Relaxed structures from a DFT study of the Σ3 (55-1)/(117)[1-10] asymmetric tilt grain boundary in CsCl-type RhAl

They can include metastable forms and reference structures, such as a clean host or a free molecule. Learned potentials proposed many of the starting structures, and made any amorphous part.

One form of the boundary (61 Al and 61 Rh atoms), relaxed in r2SCAN:
122
Lattice="4.2123 0 0 -2.1061 15.0409 0.0082 0 1.9968 26.2731" pbc="T T T"
Rh 2.106 0 0
Al 0 1.49 0.227
Rh 2.106 2.964 0.444
Al 0 4.443 0.67
Rh 2.106 5.901 0.865
Al 0 7.356 1.058
Rh 2.106 8.833 1.222
Al 0 10.297 1.43
Rh 2.106 11.786 1.622
Al 0 13.277 1.847
Rh 2.106 14.749 2.04
Al 2.106 1.187 2.288
Rh 0 2.663 2.508
Al 2.106 4.129 2.786
Rh 0 5.59 2.969
Al 2.106 7.061 3.206
Rh 0 8.528 3.284
Al 2.106 9.999 3.519
Rh 0 11.506 3.664
Al 2.106 12.967 3.922
Rh 0 14.453 4.08
Al 0 0.897 4.344
Rh 2.106 2.334 4.558
Al 0 3.804 4.995
Rh 2.106 5.285 5.044
Rh 2.106 8.287 5.367
Al 0 6.658 5.483
Al 0 9.798 5.463
Rh 2.106 11.249 5.776
Al 0 12.748 6.015
Rh 2.106 14.193 6.096
Rh 0 1.846 6.643
Al 2.106 3.344 6.863
Al 0 15.424 7.098
Rh 0 8.31 7.306
Rh 2.106 6.374 7.583
Rh 0 4.414 7.753
Al 2.106 12.622 7.902
Al 0 10.678 8.102
Al 2.106 8.7 8.502
Rh 2.106 15.024 8.778
Al 0 6.575 9.015
Rh 0 12.984 9.22
Al 2.106 4.543 9.303
Al 0 2.457 9.403
Rh 2.106 10.966 9.688
Rh 0 8.966 10.079
Al 0 15.471 10.099
Rh 2.106 6.889 10.472
Al 2.106 13.384 10.677
Rh 0 4.774 10.784
Al 0 11.336 11.098
Rh 2.106 2.743 11.156
Al 2.106 9.244 11.506
Rh 2.106 15.756 11.644
Al 0 7.171 11.872
Rh 0 13.709 12.122
Al 2.106 5.074 12.248
Rh 2.106 11.654 12.583
Al 0 3.021 12.662
Rh 0 9.573 12.94
Al 2.106 1.006 13.136
Rh 2.106 7.479 13.332
Al 2.106 14.031 13.61
Rh 0 5.398 13.689
Al 0 11.978 14.024
Rh 2.106 3.343 14.15
Al 2.106 9.881 14.4
Rh 0 1.296 14.628
Al 0 7.808 14.766
Rh 0 14.309 15.116
Al 2.106 5.716 15.174
Rh 2.106 12.278 15.488
Al 0 3.668 15.595
Rh 0 10.163 15.8
Al 2.106 1.581 16.172
Rh 2.106 8.086 16.193
Rh 0 6.086 16.584
Al 2.106 14.595 16.869
Al 0 12.509 16.969
Rh 2.106 4.068 17.052
Al 2.106 10.477 17.257
Rh 0 2.028 17.494
Al 0 8.352 17.77
Al 2.106 6.374 18.17
Al 0 4.43 18.37
Rh 2.106 12.639 18.519
Rh 0 10.678 18.689
Rh 2.106 8.742 18.966
Al 2.106 1.628 19.174
Al 0 13.708 19.409
Rh 2.106 15.206 19.629
Rh 0 2.859 20.176
Al 2.106 4.304 20.257
Rh 0 5.803 20.496
Al 2.106 7.254 20.809
Al 2.106 10.394 20.789
Rh 0 8.765 20.905
Rh 0 11.767 21.228
Al 2.106 13.248 21.277
Rh 0 14.718 21.714
Al 2.106 16.155 21.928
Rh 2.106 2.599 22.192
Al 0 4.085 22.35
Rh 2.106 5.546 22.608
Al 0 7.053 22.753
Rh 2.106 8.524 22.988
Al 0 9.991 23.066
Rh 2.106 11.462 23.303
Al 0 12.923 23.486
Rh 2.106 14.389 23.764
Al 0 15.865 23.984
Rh 0 2.303 24.232
Al 2.106 3.775 24.425
Rh 0 5.266 24.65
Al 2.106 6.756 24.842
Rh 0 8.219 25.05
Al 2.106 9.696 25.214
Rh 0 11.151 25.407
Al 2.106 12.609 25.602
Rh 0 14.088 25.828
Al 2.106 15.562 26.045

One form of the boundary (59 Al and 59 Rh atoms), relaxed in r2SCAN:
118
Lattice="4.2123 0 0 -2.1061 15.0409 0.0047 2.1061 0.7913 25.653" pbc="T T T"
Rh 0 0 0
Al 2.106 1.457 0.198
Rh 0 2.94 0.401
Al 2.106 4.406 0.625
Rh 0 5.889 0.832
Al 2.106 7.378 1.039
Rh 0 8.851 1.234
Al 2.106 10.331 1.466
Rh 0 11.802 1.666
Al 2.106 13.277 1.893
Rh 0 14.746 2.073
Al 4.212 1.184 2.323
Rh 2.106 2.632 2.462
Al 0 4.087 2.722
Rh 2.106 5.595 2.887
Al 0 7.056 3.122
Rh 2.106 8.559 3.289
Al 0 10.056 3.554
Rh 2.106 11.503 3.737
Al 0 12.983 4.046
Rh 2.106 14.453 4.114
Al 2.106 0.766 4.559
Rh 4.212 2.337 4.558
Al 2.106 3.828 4.701
Rh 0 5.31 4.977
Al 2.106 6.801 5.265
Rh 0 8.256 5.293
Al 2.106 9.623 5.762
Rh 0 11.168 5.789
Al 2.106 12.81 5.975
Rh 2.106 2.244 6.53
Rh 4.212 0.23 6.771
Al 0 6.671 7.129
Al 2.106 4.625 7.331
Al 4.212 2.616 7.738
Rh 2.106 11.104 7.719
Rh 0 9.051 8.03
Al 2.106 0.366 8.157
Rh 2.106 6.926 8.46
Al 2.106 13.504 8.576
Rh 4.212 4.909 8.89
Al 0 11.497 8.922
Rh 2.106 2.879 9.308
Al 2.106 9.323 9.431
Rh 4.212 0.806 9.677
Al 0 7.336 9.889
Rh 0 13.799 10.125
Al 2.106 5.242 10.32
Rh 2.106 11.753 10.531
Al 4.212 3.165 10.734
Rh 0 9.687 10.937
Al 2.106 1.118 11.129
Rh 2.106 7.613 11.378
Al 2.106 14.102 11.56
Rh 4.212 5.556 11.805
Al 0 12.043 11.969
Rh 2.106 3.489 12.21
Al 2.106 9.988 12.382
Rh 4.212 1.419 12.599
Al 0 7.92 12.826
Rh 0 14.421 13.054
Al 2.106 5.852 13.271
Rh 2.106 12.352 13.442
Al 4.212 3.797 13.684
Rh 0 10.284 13.848
Al 2.106 1.738 14.093
Rh 2.106 8.227 14.275
Al 2.106 14.722 14.523
Rh 4.212 6.153 14.715
Al 0 12.675 14.919
Rh 2.106 4.087 15.122
Al 2.106 10.598 15.333
Rh 4.212 2.041 15.528
Al 4.212 8.504 15.764
Rh 0 15.035 15.976
Al 2.106 6.518 16.221
Rh 2.106 12.961 16.344
Al 4.212 4.343 16.73
Rh 0 10.931 16.762
Al 2.106 2.336 17.077
Rh 2.106 8.914 17.193
Al 2.106 15.474 17.495
Rh 4.212 6.789 17.623
Rh 2.106 4.736 17.934
Al 0 13.225 17.915
Al 2.106 11.215 18.322
Al 4.212 9.169 18.524
Rh 0 15.611 18.882
Rh 2.106 13.596 19.123
Al 2.106 3.031 19.677
Rh 4.212 4.672 19.864
Al 2.106 6.217 19.891
Rh 4.212 7.584 20.36
Al 2.106 9.039 20.388
Rh 4.212 10.53 20.676
Al 2.106 12.013 20.951
Rh 0 13.503 21.095
Al 2.106 15.074 21.093
Rh 2.106 1.387 21.539
Al 4.212 2.857 21.606
Rh 2.106 4.337 21.916
Al 4.212 5.784 22.099
Rh 2.106 7.281 22.364
Al 4.212 8.784 22.531
Rh 2.106 10.245 22.766
Al 4.212 11.753 22.931
Rh 2.106 13.208 23.191
Al 0 14.656 23.329
Rh 4.212 1.094 23.579
Al 2.106 2.564 23.76
Rh 4.212 4.038 23.986
Al 2.106 5.509 24.186
Rh 4.212 6.989 24.419
Al 2.106 8.463 24.614
Rh 4.212 9.951 24.82
Al 2.106 11.434 25.028
Rh 4.212 12.901 25.252
Al 2.106 14.383 25.455
